Relaxed surfaces of CTa2S2In2 (R-3m)

Miller indices refer to the conventional cell with roughly a = 3.3 Å, c = 42.2 Å. A slab's termination, or an adsorbate's site, needn't be the most stable one. Unless it was free, the lattice is the bulk crystal's, which may come from another functional.

A (0001) slab (1 C, 2 In, 2 S and 2 Ta atoms), relaxed in r2SCAN+rVV10 with the first 2 atoms held:
7
Lattice="3.2831 0 0 -1.6416 2.8433 0 0 0 26.2778" pbc="T T F"
Ta 0 0 11.377
S 0 1.896 13.002
S 0 0 7.438
Ta 0 1.896 9.04
C 1.642 0.948 10.211
In 0 1.896 15.853
In 0 1.896 18.977
